Relaxed structures from a DFT study of As substituting for Si at the Σ5 (001) twist grain boundary in diamond-cubic Si

They can include metastable forms and reference structures, such as a clean host or a free molecule. Learned potentials proposed many of the starting structures, and made any amorphous part.

A periodic cell (AsSi251, net moment 0.3 μB), relaxed in r2SCAN:
252
Lattice="8.6081 8.6081 0 -8.6081 8.6081 0 1.5371 -4.3035 33.903" pbc="T T T"
Si 1.14 3.513 0.181
Si 1.14 12.122 0.182
Si -6.32 10.159 0.421
Si 2.29 10.16 0.423
Si -2.65 10.709 0.691
Si 5.958 10.71 0.693
Si -1.783 5.955 0.915
Si -1.783 14.564 0.917
Si -3.616 7.39 1.31
Si 4.991 7.392 1.313
Si -7.922 8.693 1.31
Si 0.687 8.693 1.308
Si -5.45 5.954 1.703
Si 3.159 5.954 1.702
Si -4.583 10.707 1.925
Si 4.026 10.709 1.927
Si -0.912 1.557 2.195
Si -0.911 10.164 2.192
Si 0.242 3.517 2.434
Si 0.242 12.124 2.434
Si -6.941 7.289 2.932
Si 1.667 7.29 2.929
Si 3.608 4.064 3.062
Si -1.32 5.187 3.051
Si -3.728 8.905 3.143
Si 4.881 8.907 3.147
Si 3.609 12.674 3.066
Si -1.317 13.797 3.053
Si 1.776 3.252 4.259
Si -1.874 9.744 4.283
Si 6.734 9.745 4.288
Si 1.775 11.858 4.259
Si -3.233 4.718 4.371
Si 5.372 4.72 4.365
Si 0.057 6.451 4.386
Si 0.056 15.063 4.39
Si -5.381 8.114 4.469
Si 3.226 8.112 4.469
Si -6.13 9.991 5.641
Si 2.48 9.996 5.644
Si -2.544 2.938 5.697
Si -4.284 6.42 5.698
Si 4.33 6.417 5.694
Si -0.86 8.172 5.68
Si 7.75 8.176 5.687
Si -2.544 11.548 5.689
Si 0.89 4.773 5.784
Si 0.896 13.379 5.785
Si -2.581 7.319 7.041
Si 6.017 7.333 7.041
Si -4.339 10.775 7.015
Si 4.274 10.758 7.024
Si 0.832 0.488 7.066
Si -0.849 3.835 7.076
Si -5.97 5.578 7.105
Si 2.639 5.577 7.096
Si 0.835 9.075 7.057
Si -0.86 12.457 7.071
Si 3.443 3.853 8.438
Si -1.737 5.587 8.386
Si 6.873 5.604 8.383
Si -6.846 7.346 8.385
Si 1.767 7.34 8.39
Si -3.524 9.014 8.365
Si 5.148 9.04 8.401
Si 3.45 12.459 8.435
Si -0.02 2.15 8.491
Si 0.04 10.786 8.451
Si 5.152 4.77 9.742
Si 0.021 6.447 9.693
Si 0.016 15.071 9.709
Si -1.764 1.266 9.809
Si 1.73 3.017 9.814
Si -3.451 4.754 9.763
Si -5.161 8.173 9.815
Si 3.465 8.176 9.797
As -1.761 9.872 9.807
Si 1.748 11.628 9.83
Si -2.64 3.029 11.099
Si 0.845 4.774 11.128
Si 7.774 8.128 11.135
Si -2.663 11.694 11.133
Si 0.852 13.388 11.121
Si 2.582 1.285 11.157
Si -4.279 6.452 11.177
Si 4.337 6.456 11.18
Si -0.797 8.066 11.177
Si 2.597 9.886 11.157
Si -0.896 3.836 12.413
Si -0.877 12.446 12.418
Si 0.854 0.437 12.513
Si 4.271 2.183 12.51
Si -6.067 5.67 12.507
Si 2.543 5.67 12.5
Si 0.873 9.053 12.522
Si 4.282 10.801 12.506
Si -2.496 7.219 12.563
Si 6.129 7.226 12.554
Si -3.228 9.104 13.736
Si 5.38 9.103 13.732
Si -0.061 2.157 13.811
Si 3.233 3.895 13.833
Si -0.058 10.762 13.819
Si 3.233 12.498 13.832
Si -1.777 5.355 13.941
Si 6.825 5.358 13.937
Si -6.738 7.475 13.912
Si 1.874 7.467 13.914
Si 1.315 3.421 15.146
Si -3.613 4.546 15.138
Si 4.997 4.545 15.138
Si -4.887 8.312 15.055
Si 3.725 8.313 15.055
Si 1.319 12.031 15.149
Si -1.67 1.321 15.271
Si -1.67 9.928 15.275
Si -0.245 5.093 15.766
Si -0.245 13.7 15.763
Si 0.907 -1.554 16.005
Si 0.908 7.053 16.006
Si -4.029 6.512 16.275
Si 4.58 6.511 16.274
Si -3.162 2.657 16.498
Si 5.445 2.655 16.499
Si -0.69 -0.083 16.891
Si 3.611 1.219 16.889
Si -0.689 8.523 16.894
Si 3.613 9.827 16.889
Si 1.778 2.655 17.284
Si 1.78 11.262 17.286
Si -5.963 6.509 17.507
Si 2.647 6.508 17.508
Si -2.293 7.058 17.779
Si 6.317 7.059 17.779
Si -1.143 5.096 18.019
Si 7.465 5.096 18.017
Si 0.289 1.32 18.513
Si 0.29 9.928 18.515
Si -2.702 3.424 18.637
Si 5.907 3.423 18.638
Si 2.226 4.544 18.646
Si 2.227 13.152 18.646
Si -5.108 8.313 18.723
Si 3.502 8.313 18.723
Si 0.393 5.359 19.841
Si 0.393 13.966 19.84
Si -3.259 7.476 19.871
Si 5.35 7.475 19.871
Si -1.322 2.157 19.968
Si -4.621 3.888 19.954
Si 3.987 3.889 19.954
Si -1.322 10.765 19.969
Si 1.852 0.499 20.05
Si 1.853 9.106 20.051
Si 1.098 -1.38 21.22
Si 1.099 7.228 21.221
Si 2.947 2.19 21.294
Si -3.929 5.668 21.279
Si 4.68 5.668 21.279
Si -2.251 9.054 21.269
Si 6.357 9.055 21.269
Si 2.947 10.798 21.294
Si -0.481 3.832 21.369
Si -0.481 12.44 21.369
Si -0.554 -0.472 22.628
Si -5.723 6.456 22.605
Si 2.886 6.456 22.606
Si -0.554 8.136 22.629
Si 4.638 1.286 22.652
Si 1.26 3.031 22.705
Si -2.232 4.76 22.651
Si 6.376 4.76 22.651
Si 4.638 9.894 22.652
Si 1.26 11.639 22.705
Si 0.353 1.264 23.984
Si -3.113 3.026 24.001
Si 5.494 3.026 24.001
Si -6.523 4.759 24.042
Si 2.085 4.759 24.043
Si -1.393 6.457 24.031
Si 7.215 6.457 24.031
Si -4.859 8.172 23.991
Si 3.75 8.172 23.991
Si 0.353 9.872 23.984
Si -1.375 2.15 25.343
Si -1.375 10.758 25.344
Si 2.051 0.43 25.383
Si -4.811 3.877 25.402
Si 3.797 3.877 25.402
Si 0.34 5.605 25.372
Si 8.948 5.605 25.372
Si -3.133 7.311 25.355
Si 5.475 7.311 25.355
Si 2.051 9.038 25.383
Si 1.193 -1.299 26.732
Si -2.264 0.429 26.701
Si -0.518 3.877 26.721
Si 8.09 3.877 26.721
Si -3.942 5.603 26.749
Si 4.666 5.603 26.749
Si 1.193 7.309 26.732
Si -2.264 9.037 26.701
Si 2.908 2.156 26.76
Si 2.908 10.764 26.76
Si -0.552 -0.452 28.061
Si 4.647 1.281 28.103
Si 1.18 3.042 28.12
Si -2.216 4.743 28.112
Si 6.391 4.743 28.113
Si -5.682 6.457 28.073
Si 2.926 6.457 28.073
Si -0.552 8.156 28.061
Si 4.647 9.889 28.102
Si 1.18 11.65 28.12
Si 0.273 1.276 29.399
Si 0.273 9.884 29.399
Si 3.765 -0.453 29.452
Si -3.105 3.02 29.452
Si 5.503 3.021 29.452
Si -6.521 4.779 29.475
Si 2.087 4.779 29.475
Si -1.352 6.459 29.498
Si 7.256 6.459 29.498
Si 3.765 8.155 29.452
Si 2.014 0.474 30.734
Si 2.014 9.083 30.734
Si -1.414 2.116 30.81
Si 7.194 2.116 30.81
Si -4.824 3.86 30.834
Si 3.784 3.86 30.835
Si -3.146 7.246 30.825
Si 5.461 7.246 30.825
Si 0.434 -2.922 30.884
Si 0.434 5.686 30.884
Si -2.454 0.418 32.149
Si 2.856 2.149 32.135
Si -0.32 3.807 32.053
Si 8.289 3.808 32.054
Si -2.454 9.026 32.15
Si 2.855 10.758 32.136
Si -3.817 5.439 32.231
Si 4.792 5.439 32.232
Si 1.14 -1.052 32.262
Si 1.14 7.556 32.263
Si -1.969 4.601 33.38
Si 6.64 4.602 33.381
Si -0.693 -0.238 33.457
Si 4.235 0.883 33.467
Si -0.693 8.372 33.458
Si 4.235 9.492 33.467
Si 1.245 2.987 33.59
Si 1.244 11.595 33.591

A periodic cell (AsSi251), relaxed in r2SCAN:
252
Lattice="8.6081 8.6081 0 -8.6081 8.6081 0 1.5371 -4.3035 33.903" pbc="T T T"
Si 1.139 3.514 0.177
Si 1.139 12.122 0.177
Si -6.32 10.16 0.417
Si 2.291 10.162 0.418
Si -2.649 10.707 0.686
Si 5.959 10.709 0.688
Si -1.782 5.956 0.911
Si -1.782 14.561 0.915
Si -3.617 7.39 1.305
Si 4.993 7.391 1.31
Si -7.923 8.695 1.303
Si 0.691 8.692 1.303
Si -5.45 5.954 1.698
Si 3.159 5.954 1.7
Si -4.582 10.707 1.919
Si 4.027 10.711 1.923
Si -0.912 1.558 2.191
Si -0.909 10.163 2.185
Si 0.24 3.52 2.428
Si 0.244 12.123 2.431
Si -6.946 7.287 2.923
Si 1.668 7.291 2.928
Si -1.321 5.191 3.049
Si 3.609 4.061 3.058
Si -3.727 8.905 3.137
Si 4.881 8.908 3.142
Si 3.608 12.676 3.061
Si -1.319 13.791 3.051
Si 1.776 3.253 4.253
Si -1.874 9.744 4.277
Si 6.732 9.749 4.283
Si 1.777 11.855 4.255
Si -3.233 4.721 4.368
Si 5.368 4.717 4.367
Si 0.057 6.45 4.385
Si 0.053 15.063 4.385
Si -5.384 8.113 4.457
Si 3.229 8.113 4.466
Si -6.142 9.984 5.633
Si 2.487 9.994 5.64
Si -2.546 2.942 5.697
Si -4.299 6.417 5.691
Si 4.327 6.417 5.697
Si -0.848 8.186 5.677
Si 7.742 8.173 5.681
Si -2.531 11.545 5.688
Si 0.892 4.771 5.783
Si 0.891 13.38 5.777
Si -2.565 7.283 7.006
Si 6.015 7.33 7.042
Si -4.363 10.811 6.978
Si 4.277 10.758 7.022
Si 0.821 0.488 7.059
Si -0.851 3.84 7.073
Si -5.976 5.571 7.101
Si 2.638 5.575 7.096
Si 0.843 9.088 7.06
Si -0.848 12.45 7.074
Si -1.732 5.587 8.405
Si 6.874 5.598 8.383
Si -6.86 7.341 8.374
Si 1.763 7.34 8.394
As -3.459 9.041 8.406
Si 5.146 9.038 8.403
Si 3.447 12.455 8.438
Si -0.022 2.152 8.491
Si 3.443 3.857 8.454
Si -0.004 10.761 8.474
Si 0.02 6.456 9.715
Si 0.015 15.068 9.716
Si -1.766 1.264 9.811
Si 1.727 3.016 9.816
Si -3.453 4.751 9.764
Si 5.16 4.763 9.76
Si -5.204 8.15 9.835
Si 3.463 8.177 9.8
Si 1.733 11.62 9.819
Si -1.699 9.895 9.856
Si -2.639 3.028 11.104
Si 0.847 4.771 11.131
Si 7.773 8.126 11.139
Si -2.648 11.649 11.107
Si 0.847 13.379 11.124
Si 2.586 1.296 11.165
Si -4.267 6.448 11.185
Si 4.333 6.457 11.18
Si -0.825 8.109 11.154
Si 2.589 9.886 11.158
Si -0.897 3.838 12.421
Si -0.891 12.441 12.419
Si 0.858 0.432 12.517
Si 4.279 2.193 12.514
Si -6.071 5.673 12.506
Si 2.545 5.668 12.507
Si 0.863 9.045 12.522
Si 4.278 10.798 12.507
Si -2.482 7.223 12.569
Si 6.126 7.225 12.56
Si -3.229 9.104 13.74
Si 5.378 9.104 13.735
Si -0.059 2.156 13.815
Si 3.232 3.892 13.84
Si -0.058 10.762 13.818
Si 3.236 12.499 13.834
Si -1.779 5.357 13.949
Si 6.825 5.358 13.944
Si -6.735 7.474 13.917
Si 1.875 7.469 13.918
Si -3.612 4.545 15.143
Si 4.996 4.545 15.143
Si -4.884 8.312 15.061
Si 3.726 8.311 15.06
Si 1.318 12.032 15.149
Si 1.315 3.421 15.152
Si -1.67 1.32 15.272
Si -1.669 9.929 15.276
Si -0.245 5.092 15.772
Si -0.246 13.701 15.766
Si 0.908 -1.554 16.009
Si 0.909 7.053 16.01
Si -4.028 6.51 16.279
Si 4.58 6.511 16.28
Si -3.162 2.655 16.5
Si 5.446 2.656 16.502
Si -0.69 -0.083 16.894
Si 3.612 1.22 16.893
Si -0.689 8.523 16.895
Si 3.614 9.827 16.892
Si 1.778 2.655 17.288
Si 1.78 11.263 17.285
Si -5.962 6.509 17.511
Si 2.647 6.51 17.512
Si -2.292 7.059 17.782
Si 6.317 7.059 17.782
Si -1.143 5.096 18.023
Si 7.465 5.096 18.02
Si 0.289 1.32 18.516
Si 0.29 9.929 18.515
Si -2.701 3.423 18.639
Si 5.907 3.424 18.64
Si 2.227 4.544 18.649
Si 2.227 13.152 18.648
Si -5.107 8.313 18.726
Si 3.502 8.314 18.726
Si 0.393 5.359 19.844
Si 0.394 13.966 19.841
Si -3.258 7.476 19.874
Si 5.351 7.476 19.874
Si -1.322 2.157 19.971
Si -4.62 3.889 19.956
Si 3.988 3.889 19.956
Si -1.321 10.765 19.97
Si 1.852 0.499 20.053
Si 1.853 9.108 20.052
Si 1.099 -1.38 21.22
Si 1.099 7.229 21.221
Si 2.947 2.191 21.295
Si -3.928 5.668 21.28
Si 4.68 5.669 21.281
Si -2.251 9.055 21.27
Si 6.358 9.055 21.271
Si 2.947 10.799 21.295
Si -0.481 3.832 21.371
Si -0.481 12.44 21.371
Si -0.554 -0.472 22.629
Si -5.723 6.456 22.606
Si 2.885 6.457 22.606
Si -0.554 8.136 22.629
Si 4.638 1.286 22.652
Si 1.26 3.031 22.706
Si -2.232 4.76 22.652
Si 6.376 4.76 22.652
Si 4.638 9.895 22.653
Si 1.26 11.64 22.706
Si 0.354 1.264 23.984
Si -3.113 3.026 24.001
Si 5.495 3.026 24.001
Si -6.523 4.759 24.043
Si 2.085 4.76 24.042
Si -1.393 6.458 24.031
Si 7.215 6.458 24.031
Si -4.858 8.172 23.991
Si 3.75 8.173 23.991
Si 0.354 9.873 23.984
Si -1.375 2.15 25.343
Si -1.375 10.759 25.343
Si 2.051 0.43 25.382
Si -4.811 3.877 25.402
Si 3.797 3.878 25.402
Si 0.34 5.606 25.371
Si 8.948 5.605 25.371
Si -3.133 7.312 25.354
Si 5.475 7.312 25.354
Si 2.051 9.038 25.383
Si 1.194 -1.299 26.731
Si -2.264 0.429 26.7
Si -0.518 3.877 26.719
Si 8.09 3.877 26.719
Si -3.942 5.603 26.748
Si 4.666 5.603 26.748
Si 1.193 7.31 26.731
Si -2.264 9.038 26.7
Si 2.908 2.157 26.759
Si 2.908 10.765 26.759
Si -0.551 -0.453 28.059
Si 4.647 1.281 28.101
Si 1.18 3.043 28.118
Si -2.216 4.743 28.11
Si 6.392 4.743 28.111
Si -5.682 6.457 28.071
Si 2.927 6.457 28.071
Si -0.552 8.156 28.059
Si 4.647 9.889 28.101
Si 1.18 11.65 28.118
Si 3.765 -0.453 29.45
Si 0.274 1.276 29.395
Si -3.104 3.021 29.449
Si 5.503 3.021 29.45
Si 0.273 9.884 29.396
Si -6.521 4.779 29.473
Si 2.087 4.779 29.473
Si -1.352 6.459 29.496
Si 7.256 6.459 29.496
Si 3.766 8.155 29.45
Si 2.014 0.475 30.73
Si 2.014 9.083 30.731
Si -1.413 2.116 30.806
Si 7.194 2.116 30.807
Si -4.824 3.86 30.831
Si 3.785 3.861 30.832
Si -3.146 7.247 30.822
Si 5.462 7.246 30.822
Si 0.434 -2.923 30.881
Si 0.434 5.687 30.88
Si -0.319 3.807 32.049
Si -2.453 0.419 32.146
Si 2.856 2.149 32.132
Si 8.289 3.807 32.051
Si -2.454 9.026 32.147
Si 2.855 10.758 32.132
Si -3.817 5.439 32.227
Si 4.792 5.439 32.229
Si 1.14 -1.051 32.258
Si 1.14 7.556 32.259
Si -1.968 4.601 33.374
Si 6.641 4.601 33.377
Si -0.693 -0.237 33.453
Si 4.235 0.884 33.464
Si -0.693 8.371 33.454
Si 4.235 9.491 33.462
Si 1.245 2.988 33.586
Si 1.244 11.594 33.587

A periodic cell (AsSi251), relaxed in r2SCAN:
252
Lattice="8.6081 8.6081 0 -8.6081 8.6081 0 1.5371 -4.3035 33.903" pbc="T T T"
Si 1.138 3.514 0.179
Si 1.141 12.121 0.175
Si -6.32 10.159 0.419
Si 2.29 10.159 0.417
Si -2.65 10.708 0.685
Si 5.961 10.706 0.688
Si -1.781 5.954 0.913
Si -1.782 14.564 0.914
Si -3.615 7.389 1.305
Si 4.991 7.391 1.312
Si -7.921 8.692 1.307
Si 0.689 8.692 1.303
Si -5.449 5.955 1.696
Si 3.16 5.952 1.703
Si -4.582 10.708 1.92
Si 4.027 10.706 1.92
Si -0.91 1.556 2.193
Si -0.91 10.163 2.184
Si 0.244 3.517 2.433
Si 0.241 12.123 2.426
Si -6.94 7.287 2.928
Si 1.667 7.289 2.928
Si -1.318 13.794 3.05
Si 3.61 4.061 3.063
Si -1.319 5.188 3.051
Si -3.731 8.904 3.138
Si 4.88 8.909 3.145
Si 3.615 12.673 3.054
Si 1.781 11.858 4.243
Si 1.776 3.249 4.258
Si -1.877 9.743 4.273
Si 6.735 9.745 4.285
Si -3.235 4.717 4.365
Si 5.375 4.722 4.367
Si 0.06 6.452 4.388
Si 0.054 15.061 4.386
Si -5.383 8.114 4.465
Si 3.226 8.108 4.468
Si -6.132 9.993 5.64
Si 2.497 10.007 5.632
Si -2.538 2.94 5.692
Si -4.282 6.417 5.691
Si 4.328 6.416 5.699
Si -0.877 8.171 5.679
Si 7.75 8.174 5.686
Si -2.557 11.534 5.687
Si 0.892 4.771 5.783
Si 0.911 13.379 5.775
Si -2.595 7.321 7.043
Si 6.021 7.327 7.039
Si 0.861 9.052 7.017
Si -4.344 10.762 7.02
Si 4.285 10.757 7.02
Si -0.873 12.487 7.032
Si 0.83 0.485 7.061
Si -0.847 3.836 7.075
Si -5.967 5.586 7.101
Si 2.635 5.579 7.097
Si 3.442 3.853 8.44
Si -1.734 5.591 8.385
Si 6.869 5.6 8.401
Si -6.85 7.348 8.391
Si 1.764 7.339 8.406
Si -3.477 9.033 8.387
Si 5.152 9.037 8.404
Si 3.464 12.464 8.424
Si -0.017 2.15 8.49
As -0.016 10.758 8.491
Si 0.014 6.455 9.711
Si 0.015 15.072 9.712
Si -1.758 1.265 9.81
Si 1.73 3.015 9.815
Si -3.447 4.758 9.766
Si 5.151 4.759 9.761
Si -5.15 8.179 9.804
Si 3.467 8.175 9.799
Si -1.825 9.843 9.848
Si 1.795 11.65 9.852
Si -2.638 3.03 11.1
Si 0.846 4.77 11.127
Si -0.826 8.116 11.144
Si 7.774 8.127 11.142
Si -2.643 11.653 11.108
Si 0.838 13.389 11.131
Si 2.588 1.284 11.158
Si -4.276 6.458 11.176
Si 4.332 6.456 11.184
Si 2.592 9.874 11.166
Si -0.896 3.837 12.42
Si -0.895 12.446 12.425
Si 0.859 0.438 12.516
Si 4.279 2.188 12.507
Si -6.062 5.667 12.507
Si 2.539 5.669 12.506
Si 0.857 9.043 12.523
Si 4.278 10.806 12.506
Si -2.488 7.227 12.559
Si 6.125 7.226 12.559
Si -3.23 9.105 13.736
Si 5.377 9.105 13.735
Si -0.059 2.156 13.815
Si 3.232 3.892 13.835
Si -0.059 10.764 13.819
Si 3.232 12.498 13.837
Si -1.779 5.361 13.945
Si 6.826 5.363 13.947
Si -6.738 7.473 13.915
Si 1.873 7.469 13.918
Si 1.315 3.423 15.149
Si -3.612 4.547 15.141
Si 4.995 4.546 15.141
Si -4.885 8.31 15.058
Si 3.723 8.313 15.059
Si 1.316 12.032 15.152
Si -1.671 1.322 15.272
Si -1.671 9.928 15.275
Si -0.246 5.092 15.769
Si -0.246 13.703 15.769
Si 0.907 -1.552 16.009
Si 0.907 7.053 16.01
Si -4.03 6.511 16.279
Si 4.579 6.511 16.278
Si -3.162 2.657 16.5
Si 5.445 2.656 16.5
Si -0.692 -0.082 16.894
Si 3.612 1.219 16.891
Si -0.691 8.524 16.896
Si 3.612 9.828 16.892
Si 1.778 2.655 17.286
Si 1.778 11.263 17.288
Si -5.964 6.51 17.512
Si 2.646 6.51 17.512
Si -2.293 7.059 17.782
Si 6.315 7.06 17.782
Si -1.144 5.097 18.022
Si 7.463 5.097 18.021
Si 0.289 1.321 18.515
Si 0.289 9.928 18.516
Si -2.702 3.424 18.639
Si 5.906 3.423 18.639
Si 2.227 4.544 18.648
Si 2.226 13.153 18.648
Si -5.107 8.314 18.726
Si 3.501 8.314 18.726
Si 0.393 5.358 19.843
Si 0.392 13.967 19.843
Si -3.259 7.476 19.874
Si 5.349 7.476 19.874
Si -1.323 2.158 19.97
Si -4.621 3.889 19.956
Si 3.987 3.889 19.956
Si -1.323 10.766 19.971
Si 1.852 0.5 20.052
Si 1.853 9.108 20.053
Si 1.098 -1.379 21.221
Si 1.099 7.228 21.221
Si 2.947 2.191 21.295
Si -3.929 5.669 21.28
Si 4.679 5.669 21.28
Si -2.251 9.055 21.27
Si 6.357 9.055 21.27
Si 2.947 10.799 21.295
Si -0.481 3.832 21.371
Si -0.481 12.44 21.371
Si -0.554 -0.472 22.629
Si -5.723 6.456 22.606
Si 2.885 6.456 22.607
Si -0.554 8.136 22.629
Si 4.638 1.286 22.653
Si 1.26 3.031 22.706
Si -2.232 4.76 22.652
Si 6.376 4.76 22.652
Si 4.638 9.895 22.652
Si 1.26 11.639 22.706
Si 0.354 1.265 23.984
Si -3.113 3.026 24.002
Si 5.495 3.026 24.002
Si -6.523 4.759 24.043
Si 2.085 4.759 24.043
Si -1.393 6.457 24.031
Si 7.215 6.458 24.031
Si -4.859 8.172 23.991
Si 3.75 8.172 23.991
Si 0.354 9.872 23.984
Si -1.375 2.15 25.343
Si -1.375 10.758 25.343
Si 2.051 0.43 25.383
Si -4.811 3.877 25.402
Si 3.797 3.877 25.402
Si 0.34 5.605 25.371
Si 8.948 5.605 25.371
Si -3.133 7.311 25.354
Si 5.475 7.312 25.354
Si 2.051 9.038 25.383
Si 1.194 -1.299 26.731
Si -2.264 0.429 26.701
Si -0.518 3.877 26.72
Si 8.09 3.877 26.72
Si -3.942 5.603 26.748
Si 4.666 5.603 26.748
Si 1.193 7.309 26.731
Si -2.264 9.037 26.7
Si 2.908 2.156 26.759
Si 2.908 10.764 26.759
Si -0.552 -0.453 28.06
Si 4.647 1.28 28.101
Si 1.18 3.042 28.119
Si -2.216 4.742 28.111
Si 6.392 4.742 28.111
Si -5.682 6.457 28.072
Si 2.927 6.457 28.072
Si -0.552 8.155 28.06
Si 4.647 9.889 28.101
Si 1.18 11.65 28.118
Si 0.274 1.276 29.397
Si 5.504 3.02 29.45
Si 0.273 9.883 29.396
Si 3.766 -0.454 29.451
Si -3.105 3.02 29.45
Si -6.521 4.778 29.473
Si 2.088 4.778 29.474
Si -1.352 6.459 29.497
Si 7.256 6.458 29.496
Si 3.766 8.155 29.45
Si 2.014 0.474 30.732
Si 2.014 9.082 30.731
Si -1.413 2.115 30.807
Si 7.195 2.115 30.807
Si -4.824 3.86 30.832
Si 3.785 3.859 30.832
Si -3.146 7.246 30.823
Si 5.463 7.245 30.822
Si 0.434 -2.923 30.882
Si 0.435 5.685 30.881
Si -2.453 0.417 32.147
Si 2.857 2.148 32.133
Si -0.319 3.806 32.05
Si 8.289 3.806 32.051
Si -2.454 9.026 32.148
Si 2.855 10.757 32.132
Si -3.817 5.439 32.229
Si 4.793 5.437 32.228
Si 1.141 -1.053 32.259
Si 1.14 7.556 32.259
Si -1.968 4.6 33.375
Si 6.641 4.599 33.378
Si -0.692 -0.239 33.455
Si 4.235 0.882 33.466
Si -0.693 8.372 33.454
Si 4.235 9.491 33.462
Si 1.245 2.985 33.586
Si 1.245 11.594 33.588
